Relaxed structures from a DFT study of N2 adsorbed on Rh(111) precovered with 6.0 N per nm²

They can include metastable forms and reference structures, such as a clean host or a free molecule. Learned potentials proposed many of the starting structures, and made any amorphous part.

A slab (N8Rh64), relaxed in rev-vdW-DF2 with the first 32 atoms held:
72
Lattice="10.7803 0 0 -5.3901 9.336 0 0 0 22.5" pbc="T T F"
Rh 0 1.556 6
Rh 2.695 1.556 6
Rh 5.39 1.556 6
Rh 8.085 1.556 6
Rh -1.347 3.89 6
Rh 1.347 3.89 6
Rh 4.043 3.89 6
Rh 6.738 3.89 6
Rh -2.695 6.224 6
Rh 0 6.224 6
Rh 2.695 6.224 6
Rh 5.39 6.224 6
Rh -4.043 8.558 6
Rh -1.348 8.558 6
Rh 1.348 8.558 6
Rh 4.043 8.558 6
Rh 1.347 0.778 8.2
Rh 4.043 0.778 8.2
Rh 6.738 0.778 8.2
Rh 9.433 0.778 8.2
Rh 0 3.112 8.2
Rh 2.695 3.112 8.2
Rh 5.39 3.112 8.2
Rh 8.085 3.112 8.2
Rh -1.347 5.446 8.2
Rh 1.347 5.446 8.2
Rh 4.043 5.446 8.2
Rh 6.738 5.446 8.2
Rh -2.695 7.78 8.2
Rh 0 7.78 8.2
Rh 2.695 7.78 8.2
Rh 5.39 7.78 8.2
Rh 4.039 2.343 10.327
Rh 2.699 4.661 10.331
Rh 8.084 4.668 10.33
Rh 6.735 7.002 10.331
Rh 2.686 9.333 10.329
Rh -0.005 0.009 10.391
Rh 5.386 0.005 10.374
Rh -1.34 2.327 10.391
Rh 1.358 2.338 10.388
Rh 6.743 2.332 10.37
Rh 0.002 4.672 10.359
Rh 5.396 4.67 10.419
Rh -1.365 6.99 10.357
Rh 1.349 6.997 10.38
Rh 4.042 7.004 10.372
Rh -2.69 9.332 10.368
Rh 2.706 1.507 12.607
Rh 5.413 1.583 12.597
Rh 8.094 1.567 12.593
Rh 6.764 3.846 12.611
Rh -1.297 3.877 12.599
Rh 1.309 3.919 12.607
Rh 2.727 6.243 12.607
Rh -0.02 6.253 12.629
Rh 5.362 6.269 12.605
Rh -1.32 8.525 12.629
Rh -4.035 8.621 12.598
Rh 4.042 8.565 12.59
Rh 0.068 1.601 12.708
Rh 4.049 3.899 12.727
Rh -2.727 6.211 12.714
Rh 1.331 8.55 12.814
N 8.18 0.068 13.729
N 4.061 2.205 13.72
N 8.118 4.54 13.715
N 2.579 4.758 13.717
N 6.629 7.109 13.707
N -0.093 7.72 13.828
N 0.029 1.589 14.663
N 0.023 1.587 15.777

A slab (N8Rh64), relaxed in rev-vdW-DF2 with the first 32 atoms held:
72
Lattice="10.7803 0 0 -5.3901 9.336 0 0 0 22.5" pbc="T T F"
Rh 0 1.556 6
Rh 2.695 1.556 6
Rh 5.39 1.556 6
Rh 8.085 1.556 6
Rh -1.347 3.89 6
Rh 1.347 3.89 6
Rh 4.043 3.89 6
Rh 6.738 3.89 6
Rh -2.695 6.224 6
Rh 0 6.224 6
Rh 2.695 6.224 6
Rh 5.39 6.224 6
Rh -4.043 8.558 6
Rh -1.348 8.558 6
Rh 1.348 8.558 6
Rh 4.043 8.558 6
Rh 1.347 0.778 8.2
Rh 4.043 0.778 8.2
Rh 6.738 0.778 8.2
Rh 9.433 0.778 8.2
Rh 0 3.112 8.2
Rh 2.695 3.112 8.2
Rh 5.39 3.112 8.2
Rh 8.085 3.112 8.2
Rh -1.347 5.446 8.2
Rh 1.347 5.446 8.2
Rh 4.043 5.446 8.2
Rh 6.738 5.446 8.2
Rh -2.695 7.78 8.2
Rh 0 7.78 8.2
Rh 2.695 7.78 8.2
Rh 5.39 7.78 8.2
Rh 4.043 2.344 10.315
Rh -2.693 4.667 10.346
Rh 6.733 7.001 10.337
Rh 2.685 9.333 10.328
Rh 5.383 0.005 10.375
Rh -1.339 2.327 10.382
Rh 1.362 2.339 10.351
Rh 6.741 2.333 10.366
Rh -0.001 4.667 10.355
Rh 2.705 4.673 10.378
Rh 5.405 4.674 10.387
Rh -1.365 6.987 10.361
Rh 1.353 7.001 10.383
Rh 4.034 7.012 10.382
Rh -2.688 9.33 10.37
Rh 5.383 9.335 10.372
Rh 2.709 1.524 12.599
Rh 5.398 1.604 12.592
Rh 8.063 1.559 12.593
Rh 1.323 3.941 12.625
Rh 4.042 3.927 12.605
Rh 6.761 3.861 12.602
Rh 0.012 6.281 12.621
Rh 5.332 6.256 12.603
Rh -1.331 8.536 12.634
Rh 4.053 8.587 12.586
Rh -4.045 8.653 12.604
Rh 0.057 1.581 12.654
Rh -2.729 6.222 12.704
Rh 2.723 6.158 12.705
Rh -1.306 3.877 12.766
Rh 1.321 8.565 12.78
N 8.175 0.066 13.719
N 4.043 2.348 13.667
N 6.602 7.123 13.68
N 0.132 3.08 13.812
N 8.012 4.598 13.766
N -0.094 7.739 13.825
N 2.7 6.189 14.66
N 2.691 6.199 15.773

A slab (N8Rh64), relaxed in rev-vdW-DF2 with the first 32 atoms held:
72
Lattice="10.7803 0 0 -5.3901 9.336 0 0 0 22.5" pbc="T T F"
Rh 0 1.556 6
Rh 2.695 1.556 6
Rh 5.39 1.556 6
Rh 8.085 1.556 6
Rh -1.347 3.89 6
Rh 1.347 3.89 6
Rh 4.043 3.89 6
Rh 6.738 3.89 6
Rh -2.695 6.224 6
Rh 0 6.224 6
Rh 2.695 6.224 6
Rh 5.39 6.224 6
Rh -4.043 8.558 6
Rh -1.348 8.558 6
Rh 1.348 8.558 6
Rh 4.043 8.558 6
Rh 1.347 0.778 8.2
Rh 4.043 0.778 8.2
Rh 6.738 0.778 8.2
Rh 9.433 0.778 8.2
Rh 0 3.112 8.2
Rh 2.695 3.112 8.2
Rh 5.39 3.112 8.2
Rh 8.085 3.112 8.2
Rh -1.347 5.446 8.2
Rh 1.347 5.446 8.2
Rh 4.043 5.446 8.2
Rh 6.738 5.446 8.2
Rh -2.695 7.78 8.2
Rh 0 7.78 8.2
Rh 2.695 7.78 8.2
Rh 5.39 7.78 8.2
Rh -0.003 0.007 10.323
Rh 4.046 2.337 10.336
Rh 9.43 2.331 10.333
Rh 5.384 4.661 10.325
Rh -1.34 7 10.324
Rh 1.344 7.006 10.329
Rh 2.695 0.004 10.371
Rh 8.103 0.005 10.384
Rh 1.34 2.339 10.414
Rh 6.725 2.342 10.379
Rh -2.69 4.669 10.375
Rh 0.008 4.67 10.415
Rh 2.693 4.661 10.408
Rh -4.039 7.002 10.376
Rh 4.041 6.996 10.374
Rh 0 9.322 10.381
Rh 2.671 1.519 12.591
Rh 5.396 1.492 12.629
Rh 8.014 1.576 12.626
Rh -1.366 3.916 12.592
Rh 6.748 3.919 12.605
Rh -2.708 6.218 12.606
Rh 2.718 6.227 12.586
Rh 5.395 6.245 12.598
Rh 4.053 8.53 12.611
Rh -4.036 8.552 12.601
Rh -1.373 8.56 12.608
Rh 1.395 8.606 12.627
Rh -0.015 1.551 12.712
Rh 1.346 3.889 12.683
Rh 4.057 3.882 12.721
Rh 0 6.235 12.711
N 4.011 2.195 13.709
N 9.307 2.419 13.711
N 5.488 4.755 13.729
N -1.467 7.058 13.732
N 1.474 7.064 13.713
N 5.398 9.212 13.733
N 1.34 3.892 14.635
N 1.339 3.894 15.748

A slab (N6Rh64), relaxed in rev-vdW-DF2 with the first 32 atoms held:
70
Lattice="10.7803 0 0 -5.3901 9.336 0 0 0 22.5" pbc="T T F"
Rh 0 1.556 6
Rh 2.695 1.556 6
Rh 5.39 1.556 6
Rh 8.085 1.556 6
Rh -1.347 3.89 6
Rh 1.347 3.89 6
Rh 4.043 3.89 6
Rh 6.738 3.89 6
Rh -2.695 6.224 6
Rh 0 6.224 6
Rh 2.695 6.224 6
Rh 5.39 6.224 6
Rh -4.043 8.558 6
Rh -1.348 8.558 6
Rh 1.348 8.558 6
Rh 4.043 8.558 6
Rh 1.347 0.778 8.2
Rh 4.043 0.778 8.2
Rh 6.738 0.778 8.2
Rh 9.433 0.778 8.2
Rh 0 3.112 8.2
Rh 2.695 3.112 8.2
Rh 5.39 3.112 8.2
Rh 8.085 3.112 8.2
Rh -1.347 5.446 8.2
Rh 1.347 5.446 8.2
Rh 4.043 5.446 8.2
Rh 6.738 5.446 8.2
Rh -2.695 7.78 8.2
Rh 0 7.78 8.2
Rh 2.695 7.78 8.2
Rh 5.39 7.78 8.2
Rh 8.075 -0.001 10.334
Rh 4.046 2.339 10.317
Rh -2.69 4.666 10.348
Rh 6.737 7 10.34
Rh 5.387 0.004 10.379
Rh 10.776 -0.001 10.377
Rh -1.338 2.326 10.385
Rh 1.361 2.334 10.351
Rh 6.743 2.331 10.369
Rh -0.004 4.665 10.359
Rh 2.7 4.666 10.355
Rh 5.408 4.67 10.389
Rh -1.365 6.986 10.366
Rh 1.352 7.006 10.375
Rh 4.043 7.018 10.362
Rh -2.685 9.329 10.373
Rh 2.724 6.157 12.535
Rh 2.714 1.526 12.601
Rh 5.396 1.608 12.597
Rh 8.063 1.555 12.598
Rh 4.033 3.946 12.616
Rh 6.755 3.861 12.601
Rh 1.34 3.96 12.635
Rh 0.033 6.278 12.64
Rh 5.308 6.252 12.614
Rh -1.326 8.537 12.633
Rh 4.055 8.575 12.6
Rh -4.044 8.656 12.605
Rh 0.063 1.585 12.653
Rh -2.733 6.225 12.705
Rh -1.303 3.88 12.771
Rh 1.334 8.556 12.816
N 8.189 0.067 13.731
N 4.043 2.358 13.671
N 6.595 7.124 13.674
N 0.144 3.089 13.806
N 8.011 4.596 13.759
N -0.099 7.74 13.832
